Relaxed point defects in Sc2Ge2O7 (C2/m)

Each is one defect in a periodic cell, named by the atoms that it adds and removes. Nearby atoms may have rearranged, and its site needn't be the most stable one. Unless it was free, the lattice is the bulk crystal's, which may come from another functional.

O in place of one Sc atom (Ge12O43Sc11, charge +1), loosely relaxed in r2SCAN:
66
Lattice="2.1202 0 -9.6101 1.0601 -8.7003 -4.805 -9.8518 -4.3502 0.0439" pbc="T T T"
O -1.822 -10.166 -13.514
O 0.079 -8.554 -13.094
O -5.93 -11.279 -13.024
Ge -2.239 -8.741 -12.533
O -3.959 -9.046 -12.312
Ge -5.468 -8.684 -11.532
Ge 0.93 -8.749 -11.543
O -1.533 -8.671 -10.912
O 1.644 -4.3 -10.776
O -2.328 -5.75 -10.616
O -5.833 -10.069 -10.512
O 0.877 -7.314 -10.526
O -5.632 -7.239 -10.517
Sc -4.478 -11.332 -9.606
Sc -1.106 -7.058 -9.607
Sc -4.362 -5.859 -9.647
Sc -0.978 -1.648 -9.567
Sc -7.718 -10.293 -9.502
Sc -7.631 -7.055 -9.48
O -6.307 -5.587 -8.756
O -6.336 -11.518 -8.578
O -3.175 -10.023 -8.633
O -3.083 -7.138 -8.597
O 0.174 -5.818 -8.558
O 0.189 -2.941 -8.606
O -0.76 -8.782 -8.409
O -4.03 -4.166 -8.399
O -7.226 -8.662 -8.264
Ge -3.502 -8.575 -7.691
Ge -0.047 -4.368 -7.575
Ge -6.834 -4.323 -7.648
O 1.436 -0.603 -7.338
O -8.249 -12.499 -6.854
Ge -0.006 -8.749 -6.841
O -1.604 -4.403 -6.77
Ge -3.367 -4.294 -6.765
O -4.926 -8.759 -6.737
Ge -6.81 -8.8 -6.52
O 1.047 -4.297 -6.2
O -2.441 -8.467 -6.095
O -1.248 -7.56 -6.102
O -5.94 -4.25 -6.138
O -3.722 -5.759 -5.817
O -3.675 -2.827 -5.835
O -0.45 -1.531 -5.832
O -6.674 -10.334 -5.702
O -6.861 -7.251 -5.632
Sc -5.134 -11.312 -5.096
Sc 1.004 -2.687 -4.863
Sc -5.621 -5.919 -4.827
Sc -2.29 -1.695 -4.845
Sc -2.455 -6.695 -4.455
O 0.726 -6.662 -4.357
O -1.008 -2.971 -3.875
O -4.323 -7.179 -3.76
O -7.638 -5.657 -3.797
O -0.484 -6.206 -3.601
O -5.08 -4.309 -3.565
O -8.732 -8.461 -3.259
O -2.497 -5.05 -2.951
Ge -0.699 -4.422 -2.918
Ge -7.744 -4.222 -2.786
Ge -4.041 -4.462 -2.144
O -6.719 -4.321 -1.362
O -4.155 -2.941 -1.202
O -1.246 -1.417 -0.97

O in place of one Sc atom (Ge12O43Sc11, charge +3), relaxed in r2SCAN:
66
Lattice="2.1202 0 -9.6101 1.0601 -8.7003 -4.805 -9.8518 -4.3502 0.0439" pbc="T T T"
O -1.807 -10.201 -13.467
O 0.295 -8.576 -13.114
Ge -2.316 -8.819 -12.466
O -6.967 -12.74 -12.411
O -4.036 -9.127 -12.418
Ge 1.293 -8.629 -11.649
Ge -5.492 -8.753 -11.528
O -1.593 -8.704 -10.878
O 1.701 -4.361 -10.825
O -5.611 -7.27 -10.574
O 0.899 -7.25 -10.617
O -5.791 -10.176 -10.536
O -2.359 -5.755 -10.489
Sc -7.637 -7.129 -9.555
Sc -1.038 -7.085 -9.64
Sc -4.395 -5.965 -9.61
Sc -4.47 -11.388 -9.464
Sc -7.68 -10.345 -9.516
Sc -0.92 -1.648 -9.472
O 0.335 -2.91 -8.573
O -3.142 -10.087 -8.542
O -0.696 -8.762 -8.454
O -3.28 -7.236 -8.472
O -6.26 -5.999 -8.511
O 0.221 -5.843 -8.548
O -6.346 -11.522 -8.436
O -7.184 -8.722 -8.282
O -4.588 -4.119 -8.099
Ge -3.621 -8.699 -7.584
Ge -0.084 -4.365 -7.641
Ge -6.356 -4.592 -7.493
O -1.827 -4.241 -7.422
Ge -0.041 -8.798 -6.848
O -8.271 -12.562 -6.738
Ge -3.418 -4.303 -6.684
O -5.04 -9.221 -6.595
Ge -6.961 -8.713 -6.533
O -1.363 -7.642 -6.156
O 0.961 -4.265 -6.211
O -2.523 -8.554 -6.041
O -0.125 -1.385 -5.911
O -6.005 -4.384 -5.807
O -3.694 -5.773 -5.743
O -3.649 -2.863 -5.717
O -6.855 -7.196 -5.644
O -6.914 -10.23 -5.507
Sc -5.027 -11.119 -5.275
O 0.633 -6.644 -4.865
Sc -2.249 -1.639 -4.865
Sc 1.035 -2.635 -4.785
Sc -5.615 -5.982 -4.578
O -8.09 -10.826 -4.406
Sc -2.45 -6.772 -4.438
O -0.67 -5.719 -4.25
O -0.946 -2.854 -3.879
O -4.287 -7.258 -3.664
O -7.6 -5.718 -3.613
O -5.122 -4.341 -3.381
O -8.731 -8.539 -3.28
Ge -0.738 -4.361 -2.966
O -2.5 -5.028 -2.87
Ge -7.746 -4.244 -2.659
Ge -4.011 -4.481 -2.025
O -6.789 -4.234 -1.162
O -4.139 -2.945 -1.112
O -1.271 -1.482 -1.003

O in place of one Sc atom (Ge12O43Sc11, charge -1), loosely relaxed in r2SCAN:
66
Lattice="2.1202 0 -9.6101 1.0601 -8.7003 -4.805 -9.8518 -4.3502 0.0439" pbc="T T T"
O -5.589 -11.963 -13.862
O -1.9 -10.285 -13.392
O 0.081 -8.736 -13.119
Ge -2.311 -8.817 -12.506
O -4.065 -9.098 -12.444
Ge -5.61 -8.785 -11.635
Ge 1.005 -8.771 -11.615
O -1.658 -8.659 -10.872
O 1.847 -4.385 -10.798
O -5.811 -10.251 -10.663
O -5.602 -7.343 -10.598
O 0.855 -7.33 -10.608
O -2.372 -5.685 -10.598
Sc -1.092 -1.716 -9.721
Sc -4.447 -11.378 -9.588
Sc -1.106 -7.022 -9.645
Sc -4.387 -6.004 -9.636
Sc -7.689 -10.387 -9.534
Sc -7.665 -7.12 -9.54
O 0.167 -2.93 -8.69
O -6.273 -11.595 -8.602
O -3.21 -10.027 -8.603
O -3.01 -7.148 -8.622
O -6.24 -5.975 -8.58
O 0.228 -5.81 -8.649
O -7.237 -8.73 -8.328
O -0.806 -8.654 -8.334
O -4.339 -4.269 -8.237
Ge -6.603 -4.511 -7.676
Ge -0.041 -4.362 -7.667
Ge -3.353 -8.565 -7.612
O 1.557 -0.415 -7.38
O 1.541 -8.231 -7.249
O -1.717 -4.562 -7.188
O -4.896 -8.269 -6.882
Ge -0.065 -8.677 -6.713
Ge -3.388 -4.344 -6.72
Ge -6.673 -8.645 -6.648
O 0.963 -4.248 -6.255
O -2.233 -8.608 -6.181
O -5.898 -4.319 -6.073
O -6.566 -10.185 -5.893
O -3.677 -5.808 -5.784
O -3.585 -2.868 -5.775
O -0.418 -1.492 -5.839
O -6.914 -7.176 -5.688
O -0.179 -7.497 -5.247
Sc -5.488 -11.337 -4.849
Sc -5.557 -6.005 -4.769
Sc 0.98 -2.749 -4.847
Sc -2.281 -1.597 -4.775
Sc -2.355 -6.995 -4.67
O 0.975 -6.781 -4.642
O -0.944 -2.804 -3.875
O -4.273 -7.299 -3.792
O -7.549 -5.765 -3.755
O -1.531 -5.702 -3.562
O -5.046 -4.353 -3.541
O -8.868 -8.6 -3.352
Ge -7.725 -4.297 -2.798
Ge -1.022 -4.221 -2.808
O -2.608 -3.668 -2.056
Ge -4.262 -4.223 -1.962
O -6.853 -4.392 -1.271
O -4.748 -2.77 -1.058
O -1.162 -1.48 -1.014

O in place of one Sc atom (Ge12O43Sc11, charge -3), loosely relaxed in r2SCAN:
66
Lattice="2.1202 0 -9.6101 1.0601 -8.7003 -4.805 -9.8518 -4.3502 0.0439" pbc="T T T"
O -5.455 -11.625 -13.436
O -1.974 -10.226 -13.331
O 0.29 -8.759 -13.221
O -4.585 -10.655 -12.718
Ge -2.31 -8.742 -12.463
O -7.222 -13.024 -11.675
O -3.872 -8.387 -11.726
Ge -5.582 -8.811 -11.601
Ge 0.867 -8.745 -11.554
O -1.339 -8.751 -10.973
O 1.641 -4.438 -10.842
O -2.375 -5.795 -10.692
O -5.912 -7.318 -10.59
O 0.717 -7.281 -10.571
O -5.879 -10.147 -10.486
Sc 2.047 -2.768 -9.699
Sc -1.19 -1.689 -9.693
Sc -4.493 -11.411 -9.64
Sc -1.169 -7.072 -9.622
Sc -4.547 -6.112 -9.594
Sc 2.077 -6.066 -9.609
O -3.269 -10.083 -8.698
O -3.03 -7.196 -8.683
O -6.529 -5.771 -8.667
O 0.107 -2.952 -8.699
O -6.347 -11.65 -8.628
O 0.107 -5.844 -8.609
O -0.96 -8.779 -8.358
O -7.517 -8.743 -8.371
O -4.114 -4.453 -8.312
Ge -3.498 -8.625 -7.722
O -5.166 -8.112 -7.597
Ge -6.716 -4.407 -7.59
Ge 0.011 -4.377 -7.632
O 1.509 -8.595 -7.495
O -1.582 -4.274 -6.894
Ge -6.723 -8.645 -6.77
Ge -0.094 -8.633 -6.805
Ge -3.326 -4.381 -6.736
O 1.084 -4.274 -6.245
O -2.779 -8.802 -6.128
O -5.775 -4.385 -6.104
O -6.298 -10.143 -6.026
O -0.527 -7.189 -5.972
O -3.611 -5.855 -5.817
O -3.607 -2.928 -5.758
O -0.324 -1.546 -5.832
O -6.799 -7.213 -5.712
Sc -2.198 -7.073 -4.868
Sc -8.777 -7.124 -4.781
Sc -5.477 -6.027 -4.763
Sc -2.247 -1.719 -4.782
Sc -5.548 -11.383 -4.732
O -4.188 -7.335 -3.871
O -0.834 -2.862 -3.901
O -7.425 -5.859 -3.759
O -1.418 -5.84 -3.608
O -5.197 -4.356 -3.488
O -8.772 -8.661 -3.364
Ge -1.047 -4.317 -2.907
Ge -7.669 -4.382 -2.823
O -2.713 -3.679 -2.438
Ge -4.282 -4.285 -1.964
O -6.99 -4.448 -1.202
O -1.329 -1.398 -1.014
O -4.722 -2.95 -0.898

O in place of one Sc atom (Ge12O43Sc11, charge -5), loosely relaxed in r2SCAN:
66
Lattice="2.1202 0 -9.6101 1.0601 -8.7003 -4.805 -9.8518 -4.3502 0.0439" pbc="T T T"
O -2 -10.188 -13.293
O 0.325 -8.747 -13.1
O -4.827 -11.394 -13.028
Ge -2.261 -8.697 -12.397
O -3.952 -8.501 -11.968
O -7.007 -12.821 -11.694
Ge -5.62 -8.699 -11.498
Ge 1.102 -8.651 -11.52
O -1.429 -8.727 -10.838
O 1.692 -4.352 -10.831
O -2.313 -5.85 -10.644
O -5.832 -10.119 -10.489
O 0.768 -7.262 -10.477
O -5.892 -7.23 -10.538
Sc -4.499 -11.47 -9.629
Sc 2.098 -5.971 -9.556
Sc 2.025 -2.684 -9.615
Sc -1.169 -1.675 -9.575
Sc -1.115 -7.092 -9.463
Sc -4.547 -6.074 -9.435
O -3.005 -7.234 -8.726
O -6.411 -11.64 -8.611
O -3.278 -10.176 -8.577
O -6.509 -5.702 -8.614
O 0.134 -5.689 -8.632
O 0.156 -2.912 -8.581
O -3.902 -4.494 -8.362
O -7.361 -8.672 -8.333
Ge -7.026 -4 -8.322
O -1.091 -8.857 -8.173
Ge -3.229 -8.66 -7.673
O 1.407 -8.695 -7.609
O -4.944 -8.053 -7.546
Ge -0.143 -4.337 -7.512
Ge -6.468 -8.618 -6.792
O -1.733 -4.069 -6.845
Ge -3.567 -4.31 -6.632
Ge -0.007 -8.509 -6.533
O -0.952 -7.008 -6.453
O 1.004 -4.279 -6.201
O -6.192 -10.149 -6.04
O -2.845 -8.821 -5.955
O -5.485 -4.408 -6.041
O -3.642 -2.738 -5.779
O -0.187 -1.416 -5.763
O -3.485 -5.795 -5.662
O -6.736 -7.297 -5.646
O 0.856 -7.965 -5
Sc -8.736 -7.146 -4.794
Sc -2.145 -7.051 -4.839
Sc -5.446 -5.974 -4.758
Sc -5.442 -11.42 -4.744
Sc -2.224 -1.7 -4.731
O -0.815 -2.949 -3.975
O -4.111 -7.264 -3.76
O -7.427 -5.835 -3.762
O -1.094 -6.004 -3.547
O -5.265 -4.353 -3.378
O -8.736 -8.655 -3.319
Ge -0.934 -4.394 -2.941
Ge -7.74 -4.38 -2.801
O -2.68 -3.935 -2.638
Ge -4.219 -4.366 -1.945
O -7.043 -4.428 -1.174
O -1.439 -1.451 -1.026
O -4.554 -3.014 -0.859

O in place of one Sc atom (Ge12O43Sc11, charge +2, atomic moments summing to 0.9 μB), loosely relaxed in r2SCAN:
66
Lattice="2.1202 0 -9.6101 1.0601 -8.7003 -4.805 -9.8518 -4.3502 0.0439" pbc="T T T"
O -1.802 -10.185 -13.489
O -5.9 -11.296 -13.166
O 0.06 -8.553 -13.082
Ge -2.252 -8.753 -12.521
O -3.969 -9.096 -12.345
Ge -5.468 -8.708 -11.558
Ge 0.932 -8.737 -11.542
O -1.56 -8.679 -10.896
O 1.645 -4.3 -10.801
O -5.849 -10.104 -10.558
O -5.634 -7.257 -10.554
O -2.348 -5.768 -10.611
O 0.855 -7.311 -10.52
Sc -4.375 -5.904 -9.651
Sc -4.494 -11.342 -9.609
Sc -1.12 -7.072 -9.599
Sc -7.724 -10.292 -9.534
Sc -7.624 -7.034 -9.547
Sc -0.946 -1.632 -9.54
O -6.29 -5.602 -8.75
O -6.349 -11.502 -8.565
O -3.207 -10.061 -8.581
O -3.123 -7.172 -8.578
O 0.176 -5.823 -8.559
O 0.206 -2.939 -8.589
O -0.763 -8.784 -8.396
O -3.96 -4.211 -8.377
O -7.208 -8.633 -8.333
Ge -3.52 -8.606 -7.665
Ge -6.828 -4.32 -7.659
Ge -0.043 -4.376 -7.583
O 1.421 -0.554 -7.393
O -8.255 -12.439 -6.803
Ge -0.011 -8.71 -6.829
O -4.985 -8.679 -6.688
O -1.557 -4.413 -6.705
Ge -3.321 -4.311 -6.726
Ge -6.887 -8.63 -6.595
O 1.092 -4.327 -6.216
O -2.471 -8.494 -6.082
O -1.314 -7.568 -6.107
O -5.948 -4.244 -6.14
O -6.457 -10.193 -5.804
O -3.721 -5.765 -5.793
O -3.667 -2.838 -5.82
O -0.443 -1.522 -5.833
O -6.916 -7.12 -5.687
Sc -5.613 -5.897 -4.802
Sc 0.985 -2.645 -4.833
Sc -2.29 -1.695 -4.834
Sc -2.466 -6.706 -4.429
O 0.686 -6.719 -4.395
O -1.003 -2.981 -3.891
O -4.344 -7.194 -3.753
O -7.671 -5.638 -3.762
O -0.465 -6.247 -3.587
O -5.089 -4.306 -3.541
O -8.716 -8.483 -3.3
O -2.496 -5.067 -2.948
Ge -0.691 -4.439 -2.941
Ge -7.764 -4.196 -2.762
Ge -4.034 -4.484 -2.137
O -6.755 -4.31 -1.324
O -4.151 -2.985 -1.142
O -1.248 -1.396 -0.977
Sc -6.065 -2.732 -0.203

O in place of one Sc atom (Ge12O43Sc11, charge -2, atomic moments summing to 0.9 μB), loosely relaxed in r2SCAN:
66
Lattice="2.1202 0 -9.6101 1.0601 -8.7003 -4.805 -9.8518 -4.3502 0.0439" pbc="T T T"
O -5.347 -11.666 -13.364
O -1.891 -10.278 -13.339
O 0.297 -8.752 -13.196
Ge -2.351 -8.805 -12.496
O -4.093 -9.051 -12.391
Ge -5.659 -8.799 -11.596
Ge 1.042 -8.76 -11.608
O -1.629 -8.683 -10.895
O 1.886 -4.403 -10.839
O -5.818 -10.279 -10.638
O -5.636 -7.351 -10.572
O 0.809 -7.331 -10.598
O -2.417 -5.768 -10.624
Sc -1.107 -1.715 -9.704
Sc -4.438 -11.411 -9.573
Sc -1.138 -7.064 -9.626
Sc -4.429 -6.04 -9.589
Sc 2.121 -2.747 -9.642
Sc -7.711 -10.429 -9.541
O -3.256 -10.051 -8.652
O -6.373 -5.879 -8.655
O 0.185 -5.804 -8.696
O 0.235 -2.919 -8.701
O -6.256 -11.606 -8.58
O -3.004 -7.157 -8.613
O -7.396 -8.754 -8.344
O -0.916 -8.73 -8.343
O -4.341 -4.345 -8.197
Ge -3.444 -8.597 -7.656
Ge 0.001 -4.37 -7.684
Ge -6.517 -4.525 -7.563
O 1.523 -8.308 -7.437
O -1.724 -4.275 -7.367
O -5.088 -8.119 -7.338
O -8.155 -4.643 -6.971
Ge -0.086 -8.541 -6.77
Ge -6.711 -8.633 -6.703
Ge -3.339 -4.37 -6.71
O 0.987 -4.241 -6.251
O -2.66 -8.815 -6.098
O -0.6 -7.076 -6.01
O -5.757 -4.396 -5.991
O -6.411 -10.134 -5.895
O -3.583 -5.847 -5.797
O -3.573 -2.903 -5.756
O -0.404 -1.493 -5.848
O -6.869 -7.202 -5.661
Sc -5.445 -11.353 -4.799
Sc -2.207 -7.059 -4.808
Sc 1.008 -2.73 -4.849
Sc -2.273 -1.624 -4.794
Sc -5.493 -6.041 -4.716
O -8.698 -11.207 -4.142
O -0.939 -2.852 -3.912
O -4.226 -7.341 -3.818
O -7.473 -5.808 -3.714
O -1.498 -5.774 -3.553
O -5.048 -4.373 -3.483
O -8.858 -8.596 -3.362
Ge -0.997 -4.279 -2.853
Ge -7.699 -4.325 -2.79
O -2.576 -3.709 -2.063
Ge -4.218 -4.29 -1.928
O -6.964 -4.394 -1.19
O -4.722 -2.901 -0.959
O -1.184 -1.319 -0.984

O in place of one Sc atom (Ge12O43Sc11, charge -4, atomic moments summing to 0.9 μB), loosely relaxed in r2SCAN:
66
Lattice="2.1202 0 -9.6101 1.0601 -8.7003 -4.805 -9.8518 -4.3502 0.0439" pbc="T T T"
O -1.991 -10.185 -13.302
O 0.339 -8.747 -13.115
O -4.835 -11.345 -13.032
Ge -2.293 -8.714 -12.389
O -3.965 -8.519 -11.933
O -7.036 -12.765 -11.705
Ge -5.64 -8.699 -11.49
Ge 1.076 -8.655 -11.514
O -1.432 -8.737 -10.846
O 1.648 -4.371 -10.828
O -2.325 -5.836 -10.668
O -5.854 -10.123 -10.489
O -5.906 -7.236 -10.518
O 0.739 -7.249 -10.502
Sc -4.498 -11.451 -9.639
Sc 2.087 -6 -9.559
Sc 2.021 -2.723 -9.607
Sc -1.179 -1.668 -9.588
Sc -1.135 -7.07 -9.535
Sc -4.564 -6.065 -9.411
O -2.98 -7.18 -8.651
O -6.405 -11.645 -8.613
O -3.26 -10.119 -8.588
O -6.547 -5.66 -8.629
O 0.11 -5.748 -8.569
O 0.125 -2.922 -8.591
O -3.896 -4.47 -8.36
O -7.396 -8.7 -8.348
Ge -7.008 -3.964 -8.282
O -1.015 -8.774 -8.171
Ge -3.342 -8.619 -7.662
O -5.027 -8.016 -7.581
Ge -0.131 -4.337 -7.508
Ge -6.55 -8.616 -6.785
O -1.71 -4.149 -6.793
Ge 0.059 -8.652 -6.64
Ge -3.55 -4.31 -6.629
O -0.715 -7.079 -6.195
O 1.039 -4.263 -6.21
O -5.495 -4.387 -6.056
O -6.158 -10.127 -6.049
O -2.827 -8.766 -5.98
O -3.616 -2.747 -5.761
O -0.193 -1.426 -5.774
O -6.754 -7.269 -5.663
O -3.505 -5.836 -5.71
O 0.985 -7.989 -5.117
Sc -5.44 -11.417 -4.756
Sc -8.732 -7.122 -4.774
Sc -5.461 -5.971 -4.782
Sc -2.236 -7.056 -4.744
Sc -2.23 -1.687 -4.705
O -0.81 -2.916 -3.953
O -7.368 -5.876 -3.752
O -4.136 -7.265 -3.738
O -1.113 -5.99 -3.561
O -5.298 -4.335 -3.378
O -8.749 -8.653 -3.315
Ge -0.942 -4.379 -2.947
O 0.429 -0.125 -2.852
Ge -7.647 -4.403 -2.815
O -2.707 -3.926 -2.705
Ge -4.226 -4.349 -1.962
O -7.031 -4.432 -1.156
O -1.436 -1.496 -1.034
O -4.555 -2.997 -0.876

O in place of one Ge atom (Ge11O43Sc12, charge +2), loosely relaxed in r2SCAN:
66
Lattice="2.1202 0 -9.6101 1.0601 -8.7003 -4.805 -9.8518 -4.3502 0.0439" pbc="T T T"
O -1.948 -10.159 -13.36
O 0.412 -8.648 -13.168
O -6.67 -12.633 -13.005
Ge -2.385 -8.708 -12.469
O -3.905 -8.448 -11.665
Ge 0.495 -8.705 -11.436
Ge -5.638 -8.629 -11.404
O -1.318 -8.747 -10.983
O 1.62 -4.332 -10.8
O -5.894 -10.15 -10.555
O -2.385 -5.846 -10.611
O 0.758 -7.226 -10.549
O -5.906 -7.188 -10.397
Sc -4.314 -6.023 -9.658
Sc -4.537 -11.403 -9.612
Sc 2.058 -5.996 -9.565
Sc 1.98 -2.73 -9.563
Sc -1.089 -1.635 -9.559
Sc -1.18 -7.05 -9.459
O -6.503 -11.609 -8.558
O -3.148 -10.183 -8.589
O -3.185 -7.346 -8.568
O 0.079 -5.784 -8.515
O 0.126 -2.934 -8.489
O -0.758 -8.767 -8.36
O -6.396 -5.707 -8.428
O -3.937 -4.358 -8.428
O -7.338 -8.71 -8.283
O -6.5 -4.385 -8.08
Ge -3.453 -8.785 -7.554
Ge -0.208 -4.364 -7.491
O -5.003 -9.138 -6.776
Ge -0.092 -8.722 -6.719
Ge -3.575 -4.337 -6.686
O -1.742 -4.285 -6.669
Ge -6.745 -8.804 -6.644
O -5.644 -4.356 -6.156
O -2.447 -8.701 -6.101
O 0.914 -4.455 -6.077
O -6.983 -10.524 -5.87
O -0.355 -7.201 -5.845
O -3.677 -5.902 -5.841
O -3.714 -2.778 -5.833
O -0.19 -1.497 -5.833
O -6.846 -7.364 -5.658
Sc -2.261 -6.991 -4.828
Sc -5.541 -6.018 -4.815
Sc -8.796 -7.055 -4.723
Sc 0.907 -6.091 -4.694
Sc -2.298 -1.797 -4.718
O -6.867 -10.361 -4.375
O -4.171 -7.271 -3.806
O -7.509 -5.82 -3.777
O -0.834 -2.852 -3.795
O -0.861 -5.878 -3.741
O -5.322 -4.365 -3.518
O -8.657 -8.67 -3.315
O -2.815 -4.359 -2.903
Ge -1.053 -4.345 -2.869
Ge -7.713 -4.376 -2.785
Ge -4.327 -4.409 -2.04
O -9.25 -4.414 -1.949
O -6.707 -4.393 -1.312
O -4.39 -2.956 -1.015
O -1.393 -1.502 -0.963
Sc -6.228 -2.764 -0.097

O in place of one Ge atom (Ge11O43Sc12, charge -2), loosely relaxed in r2SCAN:
66
Lattice="2.1202 0 -9.6101 1.0601 -8.7003 -4.805 -9.8518 -4.3502 0.0439" pbc="T T T"
O -2.077 -10.045 -13.439
O -5.056 -10.998 -13.23
O 0.408 -8.697 -13.16
Ge -2.291 -8.627 -12.418
O -3.877 -8.312 -11.744
Ge 1.111 -8.786 -11.554
Ge -5.575 -8.623 -11.468
O -1.358 -8.71 -10.916
O 1.63 -4.378 -10.872
O 0.889 -7.295 -10.626
O -2.46 -5.763 -10.572
O -5.836 -10.069 -10.509
O -5.945 -7.197 -10.467
Sc -4.477 -11.43 -9.677
Sc -1.156 -7.062 -9.623
Sc -4.466 -5.972 -9.554
Sc 2.1 -5.994 -9.582
Sc 1.954 -2.73 -9.606
Sc -1.204 -1.61 -9.61
O -6.417 -11.623 -8.676
O -3.038 -7.24 -8.69
O -3.103 -10.209 -8.583
O -6.647 -5.752 -8.591
O 0.094 -5.802 -8.588
O 0.024 -2.937 -8.595
O -4.009 -4.399 -8.369
O -7.52 -8.683 -8.298
O -0.954 -8.703 -8.283
O -7.293 -4.584 -8.052
Ge -3.281 -8.69 -7.697
Ge -0.193 -4.369 -7.554
O -5.016 -8.484 -7.497
O -8.064 -5.015 -6.856
Ge -6.599 -8.739 -6.784
Ge 0.028 -8.733 -6.796
O -1.759 -4.353 -6.802
Ge -3.604 -4.361 -6.642
O -2.594 -8.667 -6.064
O 0.843 -4.329 -6.104
O -6.807 -10.313 -6.042
O -5.441 -4.387 -5.979
O -3.588 -2.731 -5.876
O -0.136 -7.293 -5.801
O -3.525 -5.954 -5.823
O -0.31 -1.492 -5.755
O -6.731 -7.434 -5.609
Sc -8.735 -7.016 -4.778
Sc -2.131 -7.015 -4.82
Sc -5.451 -6.006 -4.805
Sc -2.232 -1.695 -4.804
Sc -5.605 -11.385 -4.657
Sc -8.608 -10.351 -4.715
O -7.356 -5.872 -3.795
O -0.737 -5.872 -3.81
O -0.849 -2.873 -3.821
O -4.033 -7.183 -3.736
O -8.558 -8.598 -3.398
O -5.414 -4.317 -3.354
Ge -7.549 -4.376 -2.862
Ge -1.051 -4.377 -2.934
O -2.824 -4.447 -2.837
O 0.533 -0.206 -2.726
Ge -4.334 -4.325 -1.953
O -7.016 -4.36 -1.174
O -4.547 -2.882 -0.983
O -1.419 -1.485 -1.043

O in place of one Ge atom (Ge11O43Sc12, charge +1, atomic moments summing to 0.9 μB), loosely relaxed in r2SCAN:
66
Lattice="2.1202 0 -9.6101 1.0601 -8.7003 -4.805 -9.8518 -4.3502 0.0439" pbc="T T T"
O -1.935 -10.155 -13.359
O -6.73 -12.549 -13.327
O 0.421 -8.66 -13.153
Ge -2.368 -8.707 -12.465
O -3.899 -8.532 -11.67
Ge -5.631 -8.677 -11.407
Ge 0.508 -8.697 -11.422
O -1.306 -8.738 -10.972
O 1.626 -4.338 -10.795
O -5.902 -10.191 -10.558
O -2.408 -5.856 -10.574
O 0.764 -7.214 -10.538
O -5.892 -7.234 -10.415
Sc -4.512 -11.455 -9.612
Sc -4.367 -6.019 -9.603
Sc 2.002 -2.715 -9.567
Sc 2.07 -5.992 -9.548
Sc -1.085 -1.646 -9.547
Sc -1.192 -7.046 -9.44
O -3.125 -10.209 -8.551
O -3.202 -7.369 -8.564
O -6.415 -5.644 -8.615
O -6.496 -11.609 -8.542
O 0.066 -5.764 -8.518
O 0.134 -2.932 -8.482
O -0.77 -8.763 -8.357
O -3.93 -4.367 -8.39
O -6.534 -4.275 -8.385
O -7.325 -8.698 -8.285
Ge -3.46 -8.804 -7.543
Ge -0.238 -4.354 -7.476
O -5.016 -9.131 -6.775
Ge -0.096 -8.715 -6.719
O -1.767 -4.264 -6.655
Ge -6.759 -8.797 -6.634
Ge -3.647 -4.338 -6.627
O -2.457 -8.724 -6.086
O 0.92 -4.447 -6.089
O -5.53 -4.362 -6.034
O -6.985 -10.523 -5.867
O -0.388 -7.166 -5.907
O -3.627 -5.952 -5.85
O -3.673 -2.722 -5.845
O -0.155 -1.479 -5.814
O -6.837 -7.371 -5.629
Sc -2.258 -7.008 -4.833
Sc -5.517 -5.978 -4.816
Sc -8.779 -7.062 -4.71
Sc 0.903 -6.115 -4.702
Sc -2.294 -1.792 -4.712
O -6.86 -10.309 -4.38
O -4.149 -7.26 -3.773
O -0.87 -5.879 -3.752
O -7.501 -5.826 -3.758
O -0.832 -2.864 -3.795
O -5.347 -4.373 -3.427
O -8.669 -8.691 -3.312
O -2.809 -4.363 -2.856
Ge -1.044 -4.354 -2.864
Ge -7.688 -4.378 -2.77
O -9.265 -4.406 -2.005
Ge -4.32 -4.42 -1.991
O -6.757 -4.396 -1.253
O -4.404 -2.973 -0.966
O -1.393 -1.506 -0.976
Sc -6.247 -2.788 -0.04

O in place of one Ge atom (Ge11O43Sc12, charge -1, atomic moments summing to 0.9 μB), loosely relaxed in r2SCAN:
66
Lattice="2.1202 0 -9.6101 1.0601 -8.7003 -4.805 -9.8518 -4.3502 0.0439" pbc="T T T"
Sc -3.483 -11.451 -14.281
O -2.123 -10.071 -13.42
O -5.157 -11.271 -13.293
O 0.392 -8.7 -13.184
Ge -2.298 -8.637 -12.416
O -3.812 -8.333 -11.565
Ge 0.838 -8.743 -11.491
Ge -5.555 -8.586 -11.416
O -1.21 -8.725 -10.988
O 1.663 -4.376 -10.881
O 0.847 -7.236 -10.579
O -2.376 -5.78 -10.623
O -5.824 -10.055 -10.496
O -5.923 -7.152 -10.412
Sc -4.466 -11.419 -9.691
Sc -4.274 -6.019 -9.676
Sc -1.095 -7.049 -9.575
Sc 1.936 -2.756 -9.624
Sc -1.219 -1.624 -9.605
Sc -7.729 -10.338 -9.519
O -6.412 -11.624 -8.669
O -2.972 -7.261 -8.686
O -3.081 -10.218 -8.588
O 0.037 -2.932 -8.588
O 0.111 -5.793 -8.55
O -6.872 -5.586 -8.481
O -4.022 -4.482 -8.394
O -7.503 -8.674 -8.295
O -0.91 -8.745 -8.309
O -7.669 -4.544 -8.125
Ge -3.272 -8.707 -7.702
O -4.999 -8.455 -7.518
Ge -0.198 -4.355 -7.535
Ge 0.023 -8.751 -6.793
Ge -6.572 -8.716 -6.785
O -8.158 -4.726 -6.828
O -1.777 -4.323 -6.817
Ge -3.624 -4.368 -6.663
O -2.582 -8.684 -6.074
O 0.839 -4.345 -6.089
O -6.761 -10.245 -5.951
O -5.443 -4.379 -6.03
O -3.598 -2.734 -5.89
O -0.157 -7.299 -5.814
O -3.523 -5.941 -5.806
O -0.275 -1.525 -5.75
O -6.756 -7.348 -5.698
Sc -8.708 -7.052 -4.763
Sc -2.135 -7.02 -4.837
Sc -5.444 -6.003 -4.834
Sc -2.213 -1.763 -4.79
Sc -8.631 -10.381 -4.727
O -7.341 -5.884 -3.792
O -0.731 -5.881 -3.798
O -0.789 -2.895 -3.81
O -4.064 -7.202 -3.745
O -8.425 -8.635 -3.399
O -5.393 -4.319 -3.4
Ge -7.545 -4.386 -2.872
O -2.819 -4.373 -2.873
Ge -1.056 -4.39 -2.928
O 0.558 -0.202 -2.655
Ge -4.328 -4.312 -1.988
O -6.933 -4.384 -1.214
O -4.556 -2.903 -0.974
O -1.423 -1.501 -1.04
